Relaxed structures: Cmcm ZrSi2(010) on C2/m Al2O3(100)

5 cells of ZrSi2(010) on 4 of Al2O3(100), with [20-1] along [021]; the film is strained by −0.2% and −3.2% in the plane and +1.5% along its normal. The learned potential PET-MAD placed the film on the substrate, for up to three pairs of terminations. DFT then relaxed up to 6 Å on each side of the interface, with the rest of the substrate held and the rest of the film rigid, and the same atoms of each slab alone.

The interface (64 Al, 96 O, 40 Si and 20 Zr atoms), relaxed in r2SCAN+rVV10:
220
Lattice="5.8057 5.6097 0 -5.8057 5.6097 0 0 0 50.4" pbc="T T F"
O -4.354 6.749 7.14
O -1.451 6.749 7.14
O 1.452 6.749 7.14
O 4.355 6.749 7.14
O -4.355 4.311 7.165
O -1.452 4.311 7.165
O 1.451 4.311 7.165
O 4.354 4.311 7.165
Al -2.903 5.534 7.398
Al 0 5.534 7.398
Al 2.903 5.534 7.398
Al 0 11.144 7.398
Al -1.451 2.719 7.978
Al 1.452 2.719 7.978
Al -1.451 8.329 7.978
Al 1.452 8.329 7.978
O 0.001 2.703 8.993
O -2.902 8.312 8.993
O 0.001 8.312 8.993
O 2.903 8.312 8.993
O -2.902 5.559 9.217
O 0.001 5.559 9.217
O 2.904 5.559 9.217
O 0.001 11.168 9.217
Al -4.354 5.522 10.184
Al -1.451 5.522 10.184
Al 1.452 5.522 10.184
Al 4.355 5.522 10.184
Al 0.001 2.798 10.875
Al -2.902 8.408 10.875
Al 0.001 8.408 10.875
Al 2.904 8.408 10.875
O -1.451 3.965 10.968
O 1.452 3.965 10.968
O -1.451 9.575 10.968
O 1.452 9.575 10.968
O -1.451 1.454 11.073
O 1.452 1.454 11.073
O -1.451 7.064 11.073
O 1.452 7.064 11.073
O 0 2.636 12.821
O -2.903 8.245 12.821
O 0 8.245 12.821
O 2.903 8.245 12.821
O 0 0.106 12.949
O -2.903 5.715 12.949
O 0 5.715 12.949
O 2.903 5.715 12.949
Al -4.354 6.894 12.991
Al -1.451 6.894 12.991
Al 1.451 6.894 12.991
Al 4.354 6.894 12.991
Al -2.903 4.162 13.759
Al 0 4.162 13.759
Al 2.903 4.162 13.759
Al 0 9.772 13.759
O -1.451 4.113 14.741
O 1.451 4.113 14.741
O -1.451 9.723 14.741
O 1.451 9.723 14.741
O -1.451 1.406 14.85
O 1.451 1.406 14.85
O -1.451 7.016 14.85
O 1.451 7.016 14.85
Al 0 1.357 15.831
Al -2.903 6.966 15.831
Al 0 6.966 15.831
Al 2.903 6.966 15.831
Al -4.354 4.235 16.6
Al -1.451 4.235 16.6
Al 1.451 4.235 16.6
Al 4.354 4.235 16.6
O -2.903 5.413 16.641
O 0 5.413 16.641
O 2.903 5.413 16.641
O 0 11.023 16.641
O -2.903 2.883 16.77
O 0 2.883 16.77
O 2.903 2.883 16.77
O 0 8.493 16.77
O -1.451 4.061 18.523
O 1.451 4.061 18.523
O -1.451 9.671 18.523
O 1.451 9.671 18.523
O -1.451 1.531 18.651
O 1.451 1.531 18.651
Al 0 2.709 18.693
O -1.451 7.141 18.651
O 1.451 7.141 18.651
Al -2.903 8.319 18.693
Al 0 8.319 18.693
Al 2.903 8.319 18.693
Al -4.354 5.587 19.461
Al -1.451 5.587 19.461
Al 1.451 5.587 19.461
Al 4.354 5.587 19.461
O -2.903 5.538 20.443
O 0 5.538 20.443
O 2.903 5.538 20.443
O 0 11.148 20.443
O -2.903 2.831 20.552
O 0 2.831 20.552
O 2.903 2.831 20.552
O 0 8.441 20.552
Al -1.451 2.782 21.533
Al 1.451 2.782 21.533
Al -1.451 8.392 21.533
Al 1.451 8.392 21.533
Al 0 0.05 22.301
Al -2.903 5.66 22.301
Al 0 5.66 22.301
Al 2.903 5.66 22.301
O -4.354 6.838 22.343
O -1.451 6.838 22.343
O 1.451 6.838 22.343
O 4.354 6.838 22.343
O -4.354 4.308 22.471
O -1.451 4.308 22.471
O 1.451 4.308 22.471
O 4.354 4.308 22.471
O -2.899 5.486 24.232
O 0.005 5.479 24.225
O 2.903 5.489 24.236
O -0.006 11.105 24.232
O 0.009 2.945 24.342
O 2.907 2.962 24.346
O -0.007 8.574 24.345
O -2.903 2.951 24.365
Al -1.439 4.122 24.392
Al 1.456 4.129 24.412
Al 1.446 9.743 24.389
Al -1.458 9.752 24.41
Al 0 7.016 25.144
Al 0.001 1.407 25.181
Al -2.896 7.021 25.159
Al 2.907 7.011 25.187
O 1.436 6.937 26.136
O -1.441 7.002 26.128
O 1.462 1.415 26.15
O -1.406 4.202 26.243
O -4.38 4.273 26.227
O 4.36 6.967 26.179
O 1.466 4.209 26.301
O 4.327 4.28 26.29
Al -2.897 4.216 27.166
Al -0.006 9.869 27.245
Al 0.011 4.164 27.278
Al 2.9 4.235 27.314
O -2.859 5.759 27.999
Al -4.271 6.976 28.002
Al -1.422 6.992 27.995
Al 1.401 7.068 27.989
O 0.013 8.292 28.038
O 2.855 8.277 27.985
Al 4.3 7.043 28.054
O 0.053 0.163 28.194
O 0.022 2.626 28.196
O -0.056 5.693 28.182
O 2.82 5.775 28.231
O -2.824 8.294 28.193
Zr 0.058 1.608 30.529
Zr -1.061 5.067 30.502
Zr 2.533 6.083 30.603
Zr -2.263 8.345 30.595
Zr 1.276 9.425 30.587
Si -3.411 6.093 30.999
Si 0.133 7.226 31.036
Si -2.194 2.783 31.121
Si 1.232 3.866 31.213
Si 4.787 4.946 31.264
Si 1.837 2.134 32.7
Si -2.811 4.441 32.718
Si 0.692 5.591 32.718
Si 4.182 6.687 32.754
Si -0.451 8.851 32.759
Zr -0.476 3.322 33.604
Zr 3.013 4.407 33.597
Zr -5.124 5.522 33.618
Zr -1.638 6.651 33.616
Zr 1.866 7.792 33.623
Si 0.108 1.613 35.772
Si -2.212 2.735 35.755
Si 1.271 3.857 35.755
Si -1.053 4.978 35.772
Si 4.755 4.979 35.755
Si -3.374 6.101 35.755
Si 2.43 6.1 35.772
Si 0.11 7.223 35.755
Si -2.214 8.344 35.772
Si 1.269 9.466 35.772
Zr 1.85 2.175 37.921
Zr -2.794 4.418 37.921
Zr 0.689 5.54 37.921
Zr 4.172 6.662 37.921
Zr -0.472 8.906 37.921
Si -0.472 3.296 38.747
Si 3.012 4.418 38.747
Si -5.116 5.54 38.747
Si -1.633 6.662 38.747
Si 1.851 7.784 38.747
Si 0.108 1.617 40.317
Si -1.053 4.983 40.317
Si 2.43 6.105 40.317
Si -2.215 8.349 40.317
Si 1.269 9.471 40.317
Zr -2.214 2.738 41.074
Zr 1.27 3.86 41.074
Zr 4.753 4.982 41.074
Zr -3.375 6.104 41.074
Zr 0.109 7.226 41.074
Si 1.848 2.179 43.279
Si -0.471 3.296 43.265
Si -2.796 4.423 43.279
Si 3.012 4.418 43.265
Si -5.116 5.54 43.265
Si 0.687 5.545 43.279
Si -1.632 6.662 43.265
Si 4.17 6.667 43.279
Si 1.851 7.784 43.265
Si -0.474 8.911 43.279

The strained slab of Cmcm ZrSi2(010) alone (40 Si and 20 Zr atoms), relaxed in r2SCAN+rVV10:
60
Lattice="5.8057 5.6097 0 -5.8057 5.6097 0 0 0 25.92" pbc="T T F"
Zr 0.14 1.652 6.596
Zr -1.02 5.016 6.597
Zr 2.469 6.139 6.597
Zr -2.178 8.385 6.597
Zr 1.305 9.505 6.596
Si -2.181 2.774 7.079
Si 1.304 3.896 7.067
Si 4.79 5.017 7.077
Si -3.341 6.141 7.064
Si 0.144 7.261 7.06
Si 1.884 2.211 8.706
Si -2.761 4.459 8.709
Si 0.724 5.58 8.704
Si 4.208 6.7 8.713
Si -0.435 8.94 8.707
Zr -0.437 3.335 9.616
Zr 3.046 4.455 9.616
Zr -5.082 5.578 9.616
Zr -1.598 6.7 9.616
Zr 1.886 7.822 9.616
Si 0.142 1.651 11.768
Si -2.178 2.773 11.752
Si 1.305 3.895 11.752
Si -1.019 5.017 11.768
Si 4.789 5.017 11.752
Si -3.339 6.139 11.752
Si 2.464 6.139 11.768
Si 0.144 7.261 11.752
Si -2.18 8.383 11.768
Si 1.303 9.504 11.768
Zr 1.884 2.213 13.918
Zr -2.76 4.457 13.918
Zr 0.723 5.579 13.918
Zr 4.207 6.701 13.918
Zr -0.438 8.944 13.918
Si -0.438 3.334 14.743
Si 3.046 4.456 14.743
Si -5.082 5.578 14.743
Si -1.599 6.7 14.743
Si 1.885 7.822 14.743
Si 0.142 1.655 16.313
Si -1.019 5.021 16.313
Si 2.464 6.143 16.313
Si -2.18 8.387 16.313
Si 1.303 9.509 16.313
Zr -2.18 2.776 17.071
Zr 1.304 3.898 17.071
Zr 4.787 5.02 17.071
Zr -3.341 6.142 17.071
Zr 0.143 7.264 17.071
Si 1.882 2.218 19.276
Si -0.437 3.335 19.262
Si -2.762 4.462 19.276
Si 3.046 4.457 19.262
Si -5.082 5.579 19.262
Si 0.721 5.583 19.276
Si -1.598 6.701 19.262
Si 4.204 6.705 19.276
Si 1.885 7.822 19.262
Si -0.44 8.949 19.276

The interface (64 Al, 96 O, 40 Si and 20 Zr atoms), relaxed in r2SCAN+rVV10:
220
Lattice="5.8057 5.6097 0 -5.8057 5.6097 0 0 0 50.4" pbc="T T F"
O -4.355 4.311 6.978
O -1.452 4.311 6.978
O 1.451 4.311 6.978
O 4.354 4.311 6.978
O -4.354 6.749 6.953
O -1.451 6.749 6.953
O 1.452 6.749 6.953
O 4.355 6.749 6.953
Al -2.903 5.534 7.211
Al 0 5.534 7.211
Al 2.903 5.534 7.211
Al 0 11.144 7.211
Al -1.451 2.719 7.791
Al 1.452 2.719 7.791
Al -1.451 8.329 7.791
Al 1.452 8.329 7.791
O 0.001 2.703 8.806
O -2.902 8.312 8.806
O 0.001 8.312 8.806
O 2.903 8.312 8.806
O -2.902 5.559 9.03
O 0.001 5.559 9.03
O 2.904 5.559 9.03
O 0.001 11.168 9.03
Al -4.354 5.522 9.997
Al -1.451 5.522 9.997
Al 1.452 5.522 9.997
Al 4.355 5.522 9.997
Al 0.001 2.798 10.688
Al -2.902 8.408 10.688
Al 0.001 8.408 10.688
Al 2.904 8.408 10.688
O -1.451 3.965 10.781
O 1.452 3.965 10.781
O -1.451 9.575 10.781
O 1.452 9.575 10.781
O -1.451 1.454 10.886
O 1.452 1.454 10.886
O -1.451 7.064 10.886
O 1.452 7.064 10.886
O 0 2.636 12.634
O -2.903 8.245 12.634
O 0 8.245 12.634
O 2.903 8.245 12.634
O 0 0.106 12.762
O -2.903 5.715 12.762
O 0 5.715 12.762
O 2.903 5.715 12.762
Al -4.354 6.894 12.804
Al -1.451 6.894 12.804
Al 1.451 6.894 12.804
Al 4.354 6.894 12.804
Al -2.903 4.162 13.572
Al 0 4.162 13.572
Al 2.903 4.162 13.572
Al 0 9.772 13.572
O -1.451 4.113 14.554
O 1.451 4.113 14.554
O -1.451 9.723 14.554
O 1.451 9.723 14.554
O -1.451 1.406 14.663
O 1.451 1.406 14.663
O -1.451 7.016 14.663
O 1.451 7.016 14.663
Al 0 1.357 15.644
Al -2.903 6.966 15.644
Al 0 6.966 15.644
Al 2.903 6.966 15.644
Al -4.354 4.235 16.413
Al -1.451 4.235 16.413
Al 1.451 4.235 16.413
Al 4.354 4.235 16.413
O -2.903 5.413 16.454
O 0 5.413 16.454
O 2.903 5.413 16.454
O 0 11.023 16.454
O -2.903 2.883 16.582
O 0 2.883 16.582
O 2.903 2.883 16.582
O 0 8.493 16.582
O -1.451 4.061 18.336
O 1.451 4.061 18.336
O -1.451 9.671 18.336
O 1.451 9.671 18.336
O -1.451 1.531 18.464
O 1.451 1.531 18.464
Al 0 2.709 18.506
O -1.451 7.141 18.464
O 1.451 7.141 18.464
Al -2.903 8.319 18.506
Al 0 8.319 18.506
Al 2.903 8.319 18.506
Al -4.354 5.587 19.274
Al -1.451 5.587 19.274
Al 1.451 5.587 19.274
Al 4.354 5.587 19.274
O -2.903 5.538 20.256
O 0 5.538 20.256
O 2.903 5.538 20.256
O 0 11.148 20.256
O -2.903 2.831 20.364
O 0 2.831 20.364
O 2.903 2.831 20.364
O 0 8.441 20.364
Al -1.451 2.782 21.346
Al 1.451 2.782 21.346
Al -1.451 8.392 21.346
Al 1.451 8.392 21.346
Al 0 0.05 22.114
Al -2.903 5.66 22.114
Al 0 5.66 22.114
Al 2.903 5.66 22.114
O -4.354 6.838 22.156
O -1.451 6.838 22.156
O 1.451 6.838 22.156
O 4.354 6.838 22.156
O -4.354 4.308 22.284
O -1.451 4.308 22.284
O 1.451 4.308 22.284
O 4.354 4.308 22.284
O -2.902 5.491 24.046
O -0.004 5.491 24.036
O 2.896 5.488 24.043
O -0.001 11.096 24.039
O -2.908 2.972 24.171
O -0.002 2.974 24.162
O 2.9 2.969 24.181
Al -1.454 4.143 24.222
Al 1.447 4.143 24.222
O -0.003 8.58 24.157
Al -1.453 9.752 24.227
Al 1.447 9.754 24.227
Al 0 1.413 24.948
Al -0.005 7.025 24.948
Al -2.902 7.02 24.974
Al 2.895 7.022 24.959
O -4.362 6.983 25.926
O -1.439 6.971 25.941
O 1.435 6.968 25.93
O 4.353 6.977 25.911
O -4.364 4.243 26.1
O 4.362 4.24 26.1
O -1.443 4.268 26.096
O 1.433 4.264 26.1
Al -2.903 4.245 27.089
Al -0.007 4.185 27.099
Al 2.898 4.236 27.084
Al 0 9.822 27.118
Al -1.446 1.399 27.748
Al 1.441 1.393 27.776
Al -1.498 7.071 27.775
Al 1.505 7.064 27.756
O -0.005 2.623 27.897
O -2.911 5.808 27.93
O 2.887 5.801 27.921
O 0.022 8.215 27.906
O -2.915 8.273 27.892
O 2.929 8.271 27.882
O -0.022 0.158 27.987
O -0.032 5.717 28.118
Si -0.279 5.707 30.078
Si 0.903 2.382 30.655
Si 3.179 6.888 30.745
Si -3.782 4.559 30.901
Si -1.478 9.122 30.856
Zr 5.515 5.76 31.241
Zr -2.597 6.833 31.236
Zr -1.418 3.518 31.27
Zr 2.005 4.635 31.295
Zr 0.822 7.925 31.275
Si -0.893 1.811 33.412
Si 2.595 2.921 33.404
Si 0.285 4.055 33.386
Si -2.041 5.177 33.409
Si 3.75 5.171 33.392
Si -4.365 6.299 33.377
Si 1.438 6.301 33.427
Si -0.888 7.411 33.384
Si 2.609 8.541 33.386
Si 0.273 9.657 33.417
Zr 0.856 2.369 35.56
Zr -3.788 4.613 35.56
Zr -0.305 5.735 35.56
Zr 3.179 6.857 35.56
Zr -1.466 9.101 35.56
Si -1.466 3.49 36.385
Si 2.018 4.612 36.385
Si 5.501 5.734 36.385
Si -2.627 6.856 36.385
Si 0.857 7.978 36.385
Si -0.883 1.809 37.937
Si 2.6 2.931 37.937
Si -2.045 5.175 37.937
Si 1.439 6.297 37.937
Si 0.278 9.663 37.937
Zr 0.277 4.053 38.764
Zr 3.761 5.175 38.764
Zr -4.367 6.296 38.764
Zr -0.884 7.418 38.764
Zr 2.599 8.54 38.764
Si 0.858 2.371 40.93
Si -1.466 3.497 40.907
Si -3.787 4.615 40.93
Si 2.018 4.619 40.907
Si -0.303 5.737 40.93
Si 5.501 5.741 40.907
Si -2.627 6.863 40.907
Si 3.18 6.859 40.93
Si 0.857 7.985 40.907
Si -1.464 9.103 40.93
Zr -0.887 1.813 43.042
Zr 2.596 2.935 43.042
Zr -2.048 5.179 43.042
Zr 1.435 6.301 43.042
Zr 0.274 9.667 43.042
Si 0.275 4.057 43.699
Si 3.758 5.179 43.699
Si -4.37 6.301 43.699
Si -0.886 7.423 43.699
Si 2.597 8.544 43.699

The strained slab of Cmcm ZrSi2(010) alone (40 Si and 20 Zr atoms), relaxed in r2SCAN+rVV10:
60
Lattice="5.8057 5.6097 0 -5.8057 5.6097 0 0 0 26.88" pbc="T T F"
Si 0.598 2.507 6.923
Si -4.047 4.751 6.923
Si -0.564 5.873 6.923
Si 2.92 6.995 6.923
Si -1.725 9.239 6.923
Zr -1.724 3.629 7.545
Zr 1.759 4.751 7.545
Zr 5.242 5.873 7.545
Zr -2.886 6.995 7.545
Zr 0.598 8.117 7.545
Si -1.143 1.946 9.691
Si 2.34 3.068 9.691
Si 0.018 4.189 9.66
Si -2.304 5.312 9.691
Si 3.501 5.311 9.66
Si -4.627 6.433 9.66
Si 1.179 6.434 9.691
Si -1.143 7.555 9.66
Si 2.34 8.677 9.66
Si 0.018 9.8 9.691
Zr 0.599 2.504 11.838
Zr -4.045 4.748 11.838
Zr -0.562 5.87 11.838
Zr 2.922 6.992 11.838
Zr -1.723 9.236 11.838
Si -1.722 3.626 12.663
Si 1.761 4.748 12.663
Si 5.244 5.87 12.663
Si -2.884 6.992 12.663
Si 0.6 8.114 12.663
Si -1.14 1.945 14.215
Si 2.343 3.067 14.215
Si -2.301 5.31 14.215
Si 1.182 6.432 14.215
Si 0.021 9.798 14.215
Zr 0.02 4.188 15.041
Zr 3.504 5.31 15.041
Zr -4.624 6.432 15.041
Zr -1.141 7.554 15.041
Zr 2.342 8.676 15.041
Si 0.601 2.506 17.208
Si -1.723 3.632 17.185
Si -4.044 4.75 17.208
Si 1.761 4.754 17.185
Si -0.56 5.872 17.208
Si 5.244 5.876 17.185
Si -2.884 6.998 17.185
Si 2.923 6.994 17.208
Si 0.6 8.12 17.185
Si -1.721 9.238 17.208
Zr -1.144 1.949 19.319
Zr 2.34 3.071 19.319
Zr -2.305 5.315 19.319
Zr 1.178 6.437 19.319
Zr 0.017 9.802 19.319
Si 0.018 4.192 19.977
Si 3.501 5.314 19.977
Si -4.627 6.436 19.977
Si -1.143 7.558 19.977
Si 2.34 8.68 19.977

The interface (64 Al, 96 O, 40 Si and 20 Zr atoms), relaxed in r2SCAN+rVV10:
220
Lattice="5.8057 5.6097 0 -5.8057 5.6097 0 0 0 50.4" pbc="T T F"
O -4.355 4.311 6.785
O -1.452 4.311 6.785
O 1.451 4.311 6.785
O 4.354 4.311 6.785
O -4.354 6.749 6.76
O -1.451 6.749 6.76
O 1.452 6.749 6.76
O 4.355 6.749 6.76
Al -2.903 5.534 7.019
Al 0 5.534 7.019
Al 2.903 5.534 7.019
Al 0 11.144 7.019
Al -1.451 2.719 7.599
Al 1.452 2.719 7.599
Al -1.451 8.329 7.599
Al 1.452 8.329 7.599
O 0.001 2.703 8.614
O -2.902 8.312 8.614
O 0.001 8.312 8.614
O 2.903 8.312 8.614
O -2.902 5.559 8.838
O 0.001 5.559 8.838
O 2.904 5.559 8.838
O 0.001 11.168 8.838
Al -4.354 5.522 9.804
Al -1.451 5.522 9.804
Al 1.452 5.522 9.804
Al 4.355 5.522 9.804
Al 0.001 2.798 10.496
Al -2.902 8.408 10.496
Al 0.001 8.408 10.496
Al 2.904 8.408 10.496
O -1.451 3.965 10.588
O 1.452 3.965 10.588
O -1.451 9.575 10.588
O 1.452 9.575 10.588
O -1.451 1.454 10.694
O 1.452 1.454 10.694
O -1.451 7.064 10.694
O 1.452 7.064 10.694
O 0 2.636 12.442
O -2.903 8.245 12.442
O 0 8.245 12.442
O 2.903 8.245 12.442
O 0 0.106 12.57
O -2.903 5.715 12.57
O 0 5.715 12.57
O 2.903 5.715 12.57
Al -4.354 6.894 12.612
Al -1.451 6.894 12.612
Al 1.451 6.894 12.612
Al 4.354 6.894 12.612
Al -2.903 4.162 13.38
Al 0 4.162 13.38
Al 2.903 4.162 13.38
Al 0 9.772 13.38
O -1.451 4.113 14.361
O 1.451 4.113 14.361
O -1.451 9.723 14.361
O 1.451 9.723 14.361
O -1.451 1.406 14.47
O 1.451 1.406 14.47
O -1.451 7.016 14.47
O 1.451 7.016 14.47
Al 0 1.357 15.452
Al -2.903 6.966 15.452
Al 0 6.966 15.452
Al 2.903 6.966 15.452
Al -4.354 4.235 16.22
Al -1.451 4.235 16.22
Al 1.451 4.235 16.22
Al 4.354 4.235 16.22
O -2.903 5.413 16.262
O 0 5.413 16.262
O 2.903 5.413 16.262
O 0 11.023 16.262
O -2.903 2.883 16.39
O 0 2.883 16.39
O 2.903 2.883 16.39
O 0 8.493 16.39
O -1.451 4.061 18.143
O 1.451 4.061 18.143
O -1.451 9.671 18.143
O 1.451 9.671 18.143
O -1.451 1.531 18.272
O 1.451 1.531 18.272
Al 0 2.709 18.313
O -1.451 7.141 18.272
O 1.451 7.141 18.272
Al -2.903 8.319 18.313
Al 0 8.319 18.313
Al 2.903 8.319 18.313
Al -4.354 5.587 19.081
Al -1.451 5.587 19.081
Al 1.451 5.587 19.081
Al 4.354 5.587 19.081
O -2.903 5.538 20.063
O 0 5.538 20.063
O 2.903 5.538 20.063
O 0 11.148 20.063
O -2.903 2.831 20.172
O 0 2.831 20.172
O 2.903 2.831 20.172
O 0 8.441 20.172
Al -1.451 2.782 21.154
Al 1.451 2.782 21.154
Al -1.451 8.392 21.154
Al 1.451 8.392 21.154
Al 0 0.05 21.922
Al -2.903 5.66 21.922
Al 0 5.66 21.922
Al 2.903 5.66 21.922
O -4.354 6.838 21.964
O -1.451 6.838 21.964
O 1.451 6.838 21.964
O 4.354 6.838 21.964
O -4.354 4.308 22.092
O -1.451 4.308 22.092
O 1.451 4.308 22.092
O 4.354 4.308 22.092
O 2.902 5.483 23.847
O 0.001 11.094 23.848
O -2.901 5.486 23.85
O -0.003 5.487 23.852
O -2.902 2.973 23.962
O -0.001 2.973 23.962
O 2.902 2.968 23.966
Al -1.452 4.143 24.04
Al 1.45 4.14 24.035
O 0 8.579 23.968
Al -1.452 9.748 24.032
Al 1.453 9.75 24.036
Al 0.001 1.415 24.743
Al 2.903 7.024 24.742
Al -2.898 7.022 24.756
Al -0.005 7.024 24.759
O -4.356 6.988 25.717
O -1.454 6.985 25.737
O 1.455 6.984 25.714
O 4.354 6.991 25.712
O -4.345 4.242 25.915
O -1.452 4.235 25.927
O 1.446 4.234 25.916
O 4.354 4.237 25.909
Al -2.903 4.22 26.937
Al 0 4.216 26.933
Al 2.902 4.215 26.912
Al 0.002 9.831 26.91
Al -1.451 1.402 27.534
Al 1.448 1.403 27.537
Al 1.453 7.013 27.535
Al -1.448 7.018 27.578
O -0.001 2.627 27.746
O 0.014 8.247 27.715
O -0.006 0.177 27.764
O -2.912 5.793 27.786
O 0.007 5.786 27.784
O 2.907 5.785 27.755
O 2.905 8.241 27.756
O -2.91 8.252 27.751
Si -1.084 7.678 30.678
Si 3.345 5.887 30.815
Si 2.101 3.343 30.89
Si 0.173 10.205 30.911
Si -3.524 3.54 31.012
Si 0 4.383 31.017
Si 1.161 6.835 31.023
Si 1.144 1.161 31.104
Si -1.186 2.291 31.087
Si -2.357 5.66 31.087
Zr 4.043 3.972 32.864
Zr -0.573 6.186 33.151
Zr 2.869 7.372 33.208
Zr 0.557 2.826 33.283
Zr -4.084 5.113 33.284
Si 1.766 5.088 33.949
Si 0.518 8.464 33.946
Si -1.755 3.979 33.995
Si 5.155 6.183 33.962
Si -2.868 7.364 33.954
Si -1.178 2.289 35.522
Si 2.306 3.411 35.522
Si -2.339 5.655 35.522
Si 1.144 6.777 35.522
Si -0.017 10.143 35.522
Zr 1.144 1.167 36.348
Zr -3.501 3.411 36.348
Zr -0.017 4.533 36.348
Zr 3.466 5.655 36.348
Zr -1.178 7.899 36.348
Si -0.598 0.605 38.498
Si 0.561 2.848 38.514
Si -1.759 3.971 38.498
Si 4.045 3.97 38.514
Si -4.083 5.092 38.514
Si 1.724 5.093 38.498
Si -0.6 6.214 38.514
Si -2.92 7.336 38.498
Si 2.884 7.336 38.514
Si 0.563 8.458 38.498
Zr -1.18 2.29 40.634
Zr 2.304 3.412 40.634
Zr -2.341 5.656 40.634
Zr 1.143 6.778 40.634
Zr -0.019 10.144 40.634
Si 1.143 1.169 41.57
Si -3.502 3.413 41.57
Si -0.018 4.534 41.57
Si 3.465 5.656 41.57
Si -1.18 7.9 41.57
Si 0.558 2.853 43.278
Si 4.041 3.975 43.278
Si -4.087 5.097 43.278
Si -0.603 6.219 43.278
Si 2.88 7.341 43.278
Zr -0.604 0.61 43.621
Zr -1.765 3.976 43.621
Zr 1.719 5.098 43.621
Zr -2.926 7.342 43.621
Zr 0.557 8.464 43.621

The strained slab of Cmcm ZrSi2(010) alone (40 Si and 20 Zr atoms), relaxed in r2SCAN+rVV10:
60
Lattice="5.8057 5.6097 0 -5.8057 5.6097 0 0 0 25.92" pbc="T T F"
Si 1.135 1.176 6.578
Si -3.507 3.415 6.577
Si -0.025 4.54 6.582
Si 3.459 5.659 6.581
Si -1.186 7.904 6.582
Si -1.185 2.296 6.681
Si 2.296 3.417 6.683
Si -2.345 5.661 6.679
Si 1.137 6.784 6.682
Si -0.028 10.148 6.68
Zr 0.556 2.856 8.877
Zr 4.039 3.978 8.877
Zr -4.089 5.1 8.873
Zr -0.605 6.222 8.876
Zr 2.878 7.344 8.876
Si -0.605 0.613 9.613
Si -1.767 3.978 9.613
Si 1.717 5.1 9.614
Si -2.928 7.344 9.613
Si 0.556 8.466 9.613
Si -1.185 2.294 11.178
Si 2.298 3.416 11.178
Si -2.346 5.66 11.178
Si 1.137 6.782 11.178
Si -0.024 10.148 11.178
Zr 1.136 1.172 12.004
Zr -3.508 3.416 12.004
Zr -0.025 4.538 12.004
Zr 3.459 5.66 12.004
Zr -1.186 7.904 12.004
Si -0.605 0.61 14.154
Si 0.554 2.853 14.171
Si -1.766 3.976 14.154
Si 4.037 3.975 14.171
Si -4.091 5.097 14.171
Si 1.717 5.098 14.154
Si -0.607 6.219 14.171
Si -2.928 7.341 14.154
Si 2.876 7.341 14.171
Si 0.556 8.463 14.154
Zr -1.187 2.295 16.291
Zr 2.296 3.417 16.291
Zr -2.348 5.661 16.291
Zr 1.135 6.783 16.291
Zr -0.026 10.149 16.291
Si 1.135 1.174 17.226
Si -3.509 3.418 17.226
Si -0.026 4.539 17.226
Si 3.458 5.661 17.226
Si -1.187 7.905 17.226
Si 0.55 2.858 18.934
Si 4.034 3.98 18.934
Si -4.094 5.102 18.934
Si -0.611 6.224 18.934
Si 2.873 7.346 18.934
Zr -0.611 0.615 19.277
Zr -1.772 3.981 19.277
Zr 1.711 5.103 19.277
Zr -2.933 7.347 19.277
Zr 0.55 8.469 19.277
